Relaxed crystal structures

NaMnAs (P4/nmm), relaxed in HSE06:
{"group": "P4/nmm", "origin": 2, "cell": {"a": 4.254, "c": 7.087}, "sites": [["Mn", "2a", 0.75, 0.25, 0], ["As", "2c", 0.25, 0.25, 0.2143], ["Na", "2c", 0.25, 0.25, 0.6412]]}
